Relaxed structures from a DFT study of F on O's site in amorphous In-Ga-Zn oxide (In:Ga:Zn = 2:3:1)

They can include metastable forms and reference structures, such as a clean host or a free molecule. Learned potentials proposed many of the starting structures, and made any amorphous part.

A periodic cell (FGa36In24O101Zn12, charge +1), relaxed in r2SCAN:
174
Lattice="13.1329 0 0 0 13.1329 0 0 0 13.1329" pbc="T T T"
O 12.659 8.896 0.205
O 3.838 1.77 0.296
O 9.599 3.737 0.319
Ga 9.987 1.893 0.456
In 7.462 3.683 0.533
Ga 5.086 9.494 0.49
Ga 3.966 12.504 0.519
O 0.52 0.053 0.605
In 7.483 7.189 0.576
O 3.785 5.2 0.714
O 10.343 11.477 0.655
Ga 7.119 0.021 0.856
Ga 12.822 1.619 0.873
O 11.827 5.286 0.874
Zn 2.812 6.835 1.095
In 8.331 10.332 1.055
O 8.236 1.514 1.178
In 12.398 7.255 1.278
O 4.92 11.138 1.295
O 2.016 10.598 1.353
O 0.874 2.921 1.5
O 9.367 6.74 1.533
O 6.599 8.967 1.455
O 11.183 0.98 1.642
Ga 9.988 4.969 1.745
O 3.872 8.452 1.666
O 5.825 3.214 1.84
O 1.058 6.375 2.033
O 3.329 0.048 2.125
Ga 4.419 1.676 2.058
O 7.544 11.886 2.144
O 6.198 6.398 2.193
Ga 11.061 12.24 2.174
Zn 13 4.523 2.393
In 1.336 12.351 2.392
O 5.951 0.688 2.461
O 8.303 4.3 2.543
In 4.637 4.809 2.661
Ga 2.88 9.694 2.684
O 12.552 11.246 2.697
O 9.4 9.852 2.791
O 3.445 2.906 3.03
Zn 9.788 8.027 3.034
Zn 5.43 8.068 2.954
In 7.255 2.287 3.199
O 11.84 8.068 3.214
In 5.661 11.743 3.219
O 11.097 4.885 3.284
Ga 1.707 2.422 3.441
O 1.429 8.841 3.53
O 0.804 0.858 3.625
O 9.945 12.425 3.648
Ga 1.668 6.988 3.707
In 7.51 5.878 3.763
O 3.385 6.318 3.774
Ga 12.841 9.713 3.796
O 4.167 10.241 3.839
O 0.871 3.946 3.942
Ga 8.829 10.907 4.181
O 8.912 2.14 4.332
O 1.877 11.696 4.444
O 5.743 4.915 4.457
Zn 11.814 6.549 4.485
O 8.801 7.309 4.486
O 6.996 10.642 4.54
Ga 10.123 0.84 4.624
O 11.468 2.163 4.877
In 10.162 3.837 4.945
O 5.729 7.86 4.853
O 4.762 12.585 4.944
O 6.135 2.418 5.031
O 0.569 6.426 5.039
Ga 1.379 0.113 5.383
Ga 3.471 11.307 5.377
O 2.457 1.705 5.514
O 8.278 4.754 5.536
O 12.597 10.112 5.516
In 4.522 1.347 5.593
Ga 0.97 4.71 5.577
In 4.547 6.204 5.617
Ga 6.023 9.501 5.65
O 9.665 10.595 5.8
O 11.035 5.63 5.936
Ga 6.692 3.871 6.084
Zn 9.233 6.424 6.16
O 10.415 0.216 6.335
O 4.369 10.009 6.435
In 11.515 11.588 6.355
O 2.606 4.496 6.458
O 13.102 0.316 6.555
Ga 11.616 1.763 6.688
O 0.059 3.62 6.822
Zn 8.906 9.244 6.778
O 2.599 12.273 6.903
Zn 1.808 2.659 7.114
O 5.685 5.121 7.065
O 10.406 3.382 7.185
O 3.555 7.086 7.213
O 7.022 9.362 7.2
O 7.462 2.66 7.457
O 9.461 7.663 7.555
O 4.788 1.31 7.662
Ga 3.649 8.861 7.651
In 11.875 4.96 7.798
O 1.869 9.26 7.919
O 0.404 6.361 7.971
Zn 1.422 11.116 8.002
In 2.39 5.648 8.199
Ga 8.934 3.441 8.271
O 12.6 11.519 8.332
O 11.713 1.46 8.467
Ga 13.081 0.242 8.619
Ga 6.258 1.857 8.63
O 1.487 1.492 8.687
O 8.275 5.102 8.696
Ga 0.812 8.014 8.729
In 3.457 0.165 8.78
Ga 6.61 9.009 8.949
In 6.217 5.557 9.036
Ga 9.043 6.751 9.094
O 4.77 8.87 9.119
O 10.837 5.903 9.294
O 5.756 3.524 9.392
O 2.484 3.901 9.38
O 7.224 7.351 9.459
O 12.528 8.72 9.622
O 4.756 11.831 9.749
O 2.016 12.093 9.719
O 7.068 0.657 9.853
O 9.322 2.684 9.921
O 2.068 7.018 9.875
Ga 1.121 2.758 10.077
Ga 4.085 3.338 10.054
O 7.552 10.157 10.091
Zn 12.212 10.681 10.08
O 12.579 3.582 10.157
Ga 11.51 7.325 10.253
O 4.225 1.504 10.372
O 12.583 0.268 10.489
In 11.234 1.879 10.463
O 9.765 7.868 10.47
O 4.693 6.067 10.559
Ga 3.422 11.085 10.762
Ga 8.127 1.711 10.927
In 3.933 8.062 10.893
O 2.449 9.558 10.851
In 6.399 11.778 10.992
Ga 8.977 9.41 11.054
O 10.405 10.644 11.106
Ga 1.289 6.472 11.477
O 12.554 6.526 11.544
O 1.542 1.996 11.674
In 1.072 12.971 11.698
O 4.329 3.699 11.844
O 4.948 9.968 11.844
O 0.051 11.016 11.769
O 9.644 1.003 11.871
Ga 5.089 1.763 12.027
O 6.863 2.439 12.041
Zn 9.711 12.216 12.024
In 12.329 4.444 12.127
O 1.3 4.774 12.152
Ga 5.016 5.399 12.313
O 2.898 12.077 12.257
O 7.837 11.919 12.541
O 2.227 7.615 12.564
O 5.594 0.035 12.734
O 11.784 2.445 12.656
O 6.837 5.433 12.694
F 5.148 7.464 12.703
O 8.502 8.857 12.736
In 1.403 9.671 12.687
Zn 11.651 10.427 12.86
In 2.488 3.348 13.101

A periodic cell (FGa36In24O101Zn12, charge +1), relaxed in HSE06:
174
Lattice="13.1329 0 0 0 13.1329 0 0 0 13.1329" pbc="T T T"
O 12.656 8.877 0.194
O 3.867 1.803 0.292
O 9.59 3.73 0.327
Ga 9.976 1.889 0.456
In 7.46 3.684 0.538
Ga 5.085 9.508 0.498
Ga 3.972 12.512 0.523
O 0.519 0.049 0.603
In 7.487 7.191 0.582
O 3.801 5.206 0.716
O 10.345 11.46 0.661
Ga 7.112 0.024 0.859
Ga 12.811 1.607 0.855
O 11.832 5.308 0.868
Zn 2.818 6.837 1.084
In 8.328 10.332 1.062
O 8.227 1.51 1.174
In 12.426 7.26 1.292
O 4.893 11.139 1.32
O 6.6 8.967 1.44
O 1.993 10.59 1.366
O 0.866 2.911 1.484
O 9.353 6.731 1.525
O 11.177 0.966 1.625
Ga 9.985 4.97 1.735
O 3.872 8.464 1.669
O 5.839 3.224 1.858
O 1.067 6.389 2.047
O 3.31 0.077 2.1
Ga 4.423 1.689 2.053
O 7.517 11.878 2.13
O 6.205 6.405 2.196
Ga 11.054 12.236 2.176
Zn 12.986 4.527 2.389
In 1.336 12.356 2.393
O 5.943 0.695 2.474
O 8.308 4.288 2.536
In 4.64 4.816 2.662
Ga 2.883 9.702 2.688
O 12.549 11.254 2.707
O 9.376 9.852 2.8
O 3.434 2.927 2.99
Zn 9.784 8.027 3.016
Zn 5.44 8.068 2.952
In 7.242 2.283 3.209
O 11.841 8.069 3.206
In 5.661 11.747 3.228
Ga 1.69 2.44 3.337
O 11.088 4.869 3.272
O 1.434 8.844 3.541
O 0.832 0.873 3.616
O 9.934 12.426 3.646
In 7.517 5.847 3.74
Ga 1.682 6.993 3.719
O 3.394 6.322 3.79
Ga 12.847 9.719 3.797
O 4.158 10.261 3.845
O 0.868 3.935 3.924
Ga 8.836 10.904 4.199
O 8.894 2.128 4.331
O 5.744 4.936 4.448
O 8.787 7.284 4.444
Zn 11.83 6.534 4.468
O 1.882 11.723 4.45
Ga 10.103 0.834 4.636
O 7 10.663 4.553
O 11.439 2.159 4.881
In 10.149 3.829 4.938
O 5.724 7.895 4.858
O 4.77 12.582 4.948
O 6.112 2.438 5.035
O 0.576 6.399 5.029
Ga 1.391 0.144 5.375
Ga 3.468 11.319 5.387
O 8.279 4.745 5.522
O 12.585 10.121 5.509
In 4.543 1.327 5.626
O 2.496 1.683 5.557
Ga 0.984 4.682 5.56
In 4.584 6.238 5.613
Ga 6.017 9.529 5.658
O 9.674 10.603 5.815
O 11.018 5.629 5.909
Ga 6.698 3.876 6.088
Zn 9.228 6.442 6.123
O 10.43 0.205 6.333
O 4.354 10 6.434
In 11.527 11.59 6.363
O 2.586 4.475 6.478
O 13.113 0.33 6.551
Ga 11.617 1.765 6.688
O 0.045 3.62 6.805
Zn 8.889 9.282 6.819
O 2.619 12.26 6.925
Zn 1.799 2.647 7.118
O 5.71 5.146 7.053
O 10.405 3.388 7.181
O 3.551 7.072 7.207
O 7.006 9.403 7.214
O 7.465 2.672 7.463
O 9.428 7.666 7.536
Ga 3.644 8.847 7.648
O 4.815 1.272 7.68
In 11.869 4.98 7.745
O 1.872 9.25 7.94
O 0.406 6.359 7.963
Zn 1.437 11.114 8.014
In 2.377 5.64 8.188
Ga 8.944 3.441 8.279
O 12.611 11.531 8.333
O 11.706 1.456 8.465
Ga 13.082 0.255 8.617
Ga 6.271 1.857 8.636
O 1.487 1.489 8.699
O 8.275 5.089 8.73
Ga 0.808 8.002 8.726
In 3.477 0.147 8.79
In 6.221 5.548 9.03
Ga 6.601 9.005 8.953
Ga 9.036 6.748 9.074
O 4.761 8.864 9.12
O 10.841 5.913 9.239
O 5.73 3.528 9.363
O 2.475 3.91 9.396
O 7.215 7.343 9.425
O 12.522 8.702 9.615
O 2.039 12.088 9.733
O 4.768 11.833 9.777
O 7.074 0.675 9.86
O 9.335 2.674 9.921
O 2.062 7.007 9.874
Ga 1.124 2.746 10.087
Ga 4.077 3.335 10.053
O 7.553 10.132 10.104
Zn 12.212 10.666 10.074
O 12.586 3.559 10.194
Ga 11.504 7.304 10.235
O 4.223 1.509 10.378
O 12.602 0.287 10.49
In 11.24 1.881 10.461
O 9.761 7.849 10.46
O 4.713 6.079 10.56
Ga 3.43 11.094 10.786
Ga 8.136 1.712 10.931
In 3.924 8.049 10.878
O 2.484 9.556 10.901
In 6.391 11.724 11.026
Ga 8.982 9.388 11.061
O 10.401 10.63 11.107
Ga 1.28 6.463 11.474
O 12.55 6.492 11.507
O 1.549 1.991 11.684
In 1.073 12.964 11.701
O 4.33 3.714 11.832
O 0.056 11.006 11.765
O 9.649 0.998 11.872
O 4.983 10.01 11.86
Ga 5.104 1.763 12.018
O 6.87 2.45 12.041
Zn 9.701 12.205 12.034
In 12.346 4.435 12.141
O 1.302 4.778 12.181
Ga 5.02 5.404 12.31
O 2.898 12.089 12.269
O 7.831 11.913 12.545
O 2.194 7.61 12.567
O 5.597 0.041 12.75
O 11.777 2.454 12.665
O 6.831 5.442 12.717
F 5.115 7.487 12.687
O 8.511 8.857 12.749
In 1.393 9.665 12.7
Zn 11.645 10.409 12.846
In 2.504 3.346 13.08

A periodic cell (FGa36In24O101Zn12, charge -1), relaxed in r2SCAN:
174
Lattice="13.1329 0 0 0 13.1329 0 0 0 13.1329" pbc="T T T"
O 9.531 3.785 0.244
O 3.78 1.943 0.312
Ga 9.913 1.93 0.431
Ga 5.185 9.59 0.44
In 7.371 3.79 0.487
O 12.504 9.104 0.501
Ga 3.958 12.467 0.509
O 0.401 0.028 0.615
In 7.407 7.271 0.556
O 10.293 11.564 0.647
Ga 12.762 1.64 0.826
O 11.776 5.334 0.839
Ga 7.053 0.065 0.852
O 3.6 5.16 0.858
In 8.351 10.392 1.085
O 8.186 1.547 1.167
Zn 2.725 6.852 1.155
In 12.604 7.24 1.171
O 0.715 3.017 1.367
O 1.983 10.654 1.408
O 4.805 11.123 1.429
O 3.876 8.466 1.529
O 11.12 1.036 1.642
O 9.226 6.719 1.565
O 6.626 9.077 1.559
Ga 9.981 4.997 1.69
O 5.782 3.235 1.818
Ga 4.365 1.695 2.048
O 3.266 0.105 2.055
O 7.509 11.932 2.149
O 1.014 6.23 2.205
O 6.134 6.456 2.173
Ga 11.05 12.29 2.164
Zn 13.002 4.471 2.45
In 1.31 12.407 2.417
O 5.898 0.701 2.468
O 8.276 4.286 2.486
Ga 2.928 9.707 2.64
In 4.602 4.798 2.687
O 12.527 11.318 2.746
O 9.416 9.863 2.812
Zn 9.842 8.026 2.966
Zn 5.421 8.134 2.962
In 7.249 2.297 3.124
O 3.489 2.851 3.201
O 11.087 4.85 3.246
O 11.864 8.029 3.182
In 5.671 11.742 3.255
O 1.441 8.825 3.458
O 9.916 12.418 3.643
O 0.853 0.858 3.733
In 7.536 5.912 3.67
Ga 12.821 9.689 3.716
Ga 1.824 2.386 3.841
O 3.399 6.362 3.781
Ga 1.664 6.99 3.785
O 4.186 10.146 3.888
O 0.877 3.903 4.039
Ga 8.834 10.887 4.21
O 8.89 2.142 4.304
O 5.794 4.918 4.387
O 8.849 7.3 4.439
O 1.886 11.659 4.447
Zn 11.826 6.541 4.464
Ga 10.081 0.832 4.616
O 6.995 10.652 4.602
O 11.457 2.123 4.862
In 10.183 3.819 4.908
O 5.764 7.857 4.865
O 4.712 12.556 4.948
O 6.125 2.363 4.961
O 0.561 6.442 5.115
O 12.565 10.073 5.45
Ga 3.448 11.253 5.402
Ga 1.382 0.027 5.478
O 8.306 4.737 5.457
In 4.53 1.321 5.614
O 2.443 1.696 5.643
In 4.563 6.189 5.588
Ga 0.978 4.733 5.661
Ga 5.992 9.488 5.686
O 9.638 10.583 5.841
O 11.068 5.596 5.928
Ga 6.735 3.812 5.951
Zn 9.265 6.407 6.107
O 10.374 0.185 6.316
In 11.515 11.563 6.31
O 2.643 4.526 6.447
O 4.362 10.022 6.515
O 13.034 0.245 6.551
Ga 11.597 1.718 6.675
Zn 8.824 9.259 6.815
O 0.08 3.565 6.86
O 5.671 4.975 6.92
O 2.537 12.241 6.914
O 10.416 3.334 7.149
O 3.498 7.155 7.079
Zn 1.868 2.717 7.295
O 6.948 9.324 7.272
O 7.458 2.578 7.371
O 9.413 7.657 7.513
O 4.752 1.238 7.676
Ga 3.643 8.845 7.719
In 11.892 4.897 7.821
O 0.472 6.262 7.991
O 1.865 9.23 8.039
Zn 1.421 11.087 8.076
Ga 8.916 3.371 8.192
In 2.554 5.645 8.255
O 12.563 11.455 8.315
O 11.625 1.383 8.46
O 8.303 5.075 8.503
Ga 12.988 0.172 8.633
Ga 6.246 1.804 8.588
O 1.394 1.332 8.747
Ga 0.766 7.936 8.715
In 6.247 5.41 8.834
In 3.397 0.171 8.916
Ga 8.986 6.727 9.032
Ga 6.543 8.929 9.029
O 2.374 3.683 9.19
O 10.785 5.899 9.23
O 4.7 8.749 9.257
O 7.148 7.229 9.432
O 5.906 3.406 9.451
O 4.27 5.534 9.508
O 12.462 8.68 9.566
O 4.705 11.826 9.718
O 7.056 0.624 9.846
O 2.017 11.927 9.797
O 9.257 2.688 9.879
Ga 4.118 3.583 9.961
O 1.946 7.046 9.988
Ga 1.063 2.698 10.095
O 12.498 3.53 10.125
O 7.502 10.111 10.109
Zn 12.158 10.645 10.058
Ga 11.412 7.319 10.208
O 4.135 1.649 10.368
O 9.672 7.867 10.419
O 12.465 0.166 10.507
In 11.16 1.837 10.451
Ga 8.034 1.771 10.911
In 3.938 7.604 10.916
Ga 3.506 10.978 10.892
In 6.381 11.857 10.964
Ga 8.93 9.411 11.075
O 10.347 10.667 11.085
O 2.727 9.356 11.308
Ga 1.111 6.489 11.522
O 12.372 6.512 11.534
O 1.401 1.941 11.709
O 0.017 10.934 11.734
In 1.003 12.909 11.699
O 9.549 1.037 11.846
O 4.207 3.86 11.794
Ga 4.982 1.878 12.016
O 6.791 2.492 12.041
O 1.196 4.733 12.002
O 5.081 10.509 11.977
Zn 9.643 12.255 12.002
In 12.218 4.415 12.116
O 2.847 12.119 12.264
Ga 4.732 5.55 12.424
F 5.806 8.1 12.411
O 11.674 2.418 12.604
O 7.792 11.983 12.553
O 6.605 5.518 12.711
O 5.52 0.155 12.788
O 8.597 8.903 12.797
In 1.301 9.669 12.818
Zn 11.544 10.463 12.815
O 1.447 7.518 12.995
In 2.348 3.378 13.085

A periodic cell (FGa36In24O101Zn12, charge -1), relaxed in HSE06:
174
Lattice="13.1329 0 0 0 13.1329 0 0 0 13.1329" pbc="T T T"
O 3.808 1.983 0.314
O 9.524 3.776 0.256
Ga 9.906 1.926 0.432
In 7.375 3.793 0.49
O 12.498 9.071 0.456
Ga 5.177 9.592 0.454
Ga 3.965 12.465 0.503
O 0.403 0.036 0.618
In 7.406 7.275 0.562
O 10.289 11.55 0.655
Ga 7.048 0.071 0.846
Ga 12.752 1.638 0.819
O 11.779 5.353 0.829
O 3.624 5.175 0.861
Zn 2.728 6.856 1.142
In 8.345 10.392 1.092
O 8.18 1.543 1.167
In 12.613 7.24 1.184
O 0.695 3.032 1.324
O 1.959 10.642 1.412
O 4.781 11.12 1.445
O 9.228 6.716 1.539
O 3.873 8.472 1.541
O 11.115 1.024 1.631
O 6.626 9.083 1.555
Ga 9.988 5.001 1.677
O 5.804 3.247 1.834
O 3.255 0.122 2.025
Ga 4.367 1.697 2.045
O 7.483 11.927 2.127
O 1.019 6.245 2.213
O 6.15 6.467 2.181
Ga 11.041 12.287 2.168
Zn 13.02 4.464 2.448
In 1.312 12.412 2.41
O 5.893 0.707 2.478
O 8.291 4.28 2.482
Ga 2.926 9.716 2.642
In 4.608 4.802 2.689
O 12.523 11.319 2.739
O 9.388 9.864 2.822
Zn 9.837 8.028 2.945
Zn 5.439 8.141 2.964
In 7.238 2.292 3.129
O 3.489 2.865 3.173
O 11.09 4.835 3.234
O 11.864 8.039 3.174
In 5.671 11.744 3.253
O 1.445 8.827 3.472
In 7.546 5.882 3.649
O 9.906 12.418 3.647
O 0.882 0.86 3.733
Ga 12.828 9.698 3.72
O 3.404 6.357 3.802
Ga 1.677 6.995 3.793
Ga 1.859 2.378 3.865
O 4.182 10.158 3.888
O 0.892 3.883 4.037
Ga 8.84 10.884 4.231
O 8.87 2.131 4.304
O 5.797 4.936 4.38
Zn 11.837 6.524 4.436
O 8.847 7.268 4.398
O 1.889 11.665 4.433
Ga 10.059 0.827 4.631
O 6.999 10.678 4.613
O 11.426 2.12 4.869
In 10.171 3.814 4.896
O 5.768 7.895 4.875
O 4.715 12.55 4.944
O 6.101 2.378 4.969
O 0.562 6.421 5.101
O 12.554 10.097 5.443
Ga 3.443 11.254 5.395
Ga 1.387 0.024 5.478
O 8.308 4.724 5.451
In 4.555 1.291 5.649
O 2.474 1.683 5.643
In 4.605 6.229 5.58
Ga 0.983 4.719 5.652
Ga 5.988 9.522 5.697
O 11.053 5.597 5.901
O 9.645 10.588 5.86
Ga 6.738 3.815 5.955
Zn 9.261 6.423 6.078
O 10.379 0.178 6.321
In 11.521 11.569 6.326
O 13.036 0.251 6.548
O 2.619 4.495 6.472
O 4.345 10.017 6.511
Ga 11.588 1.722 6.679
O 0.06 3.572 6.849
O 5.699 5.01 6.905
Zn 8.809 9.296 6.861
O 2.533 12.235 6.898
O 10.412 3.342 7.148
O 3.496 7.143 7.065
Zn 1.852 2.715 7.296
O 6.932 9.369 7.289
O 7.455 2.584 7.381
O 9.369 7.657 7.497
O 4.772 1.197 7.696
Ga 3.634 8.831 7.71
In 11.883 4.927 7.768
O 0.48 6.263 7.982
O 1.861 9.22 8.039
Zn 1.436 11.086 8.077
Ga 8.92 3.371 8.2
In 2.552 5.636 8.245
O 12.572 11.467 8.321
O 11.627 1.385 8.461
O 8.294 5.06 8.548
Ga 12.992 0.183 8.634
Ga 6.255 1.799 8.6
O 1.404 1.33 8.745
Ga 0.764 7.93 8.715
In 6.239 5.403 8.829
In 3.411 0.173 8.949
Ga 8.974 6.724 9.019
Ga 6.527 8.925 9.033
O 2.366 3.686 9.207
O 10.787 5.914 9.178
O 4.687 8.738 9.249
O 5.887 3.405 9.433
O 7.135 7.224 9.406
O 4.264 5.527 9.484
O 12.455 8.663 9.563
O 4.71 11.826 9.744
O 2.035 11.93 9.795
O 7.06 0.624 9.858
O 9.265 2.665 9.875
Ga 4.109 3.592 9.962
O 1.939 7.045 9.987
Ga 1.069 2.684 10.103
O 7.496 10.093 10.118
Zn 12.159 10.63 10.057
O 12.51 3.504 10.168
Ga 11.407 7.298 10.199
O 4.141 1.656 10.375
O 9.667 7.851 10.414
O 12.489 0.19 10.507
In 11.168 1.841 10.452
Ga 8.046 1.762 10.919
In 3.918 7.604 10.909
Ga 3.505 10.981 10.909
In 6.386 11.839 10.968
Ga 8.93 9.395 11.079
O 10.341 10.655 11.085
O 2.733 9.36 11.327
Ga 1.106 6.484 11.518
O 12.375 6.472 11.498
O 1.422 1.932 11.713
O 0.018 10.936 11.736
In 1.002 12.908 11.709
O 9.557 1.031 11.848
O 4.215 3.874 11.788
Ga 4.994 1.891 12.014
O 6.803 2.498 12.041
O 1.211 4.739 12.023
O 5.079 10.524 12.002
Zn 9.635 12.245 12.012
In 12.253 4.397 12.14
O 2.843 12.125 12.268
Ga 4.741 5.556 12.424
F 5.795 8.1 12.432
O 7.783 11.991 12.544
O 11.662 2.421 12.611
O 6.609 5.522 12.732
O 5.516 0.167 12.802
O 8.585 8.911 12.802
In 1.292 9.664 12.817
Zn 11.54 10.455 12.814
O 1.443 7.516 12.987
In 2.354 3.373 13.078
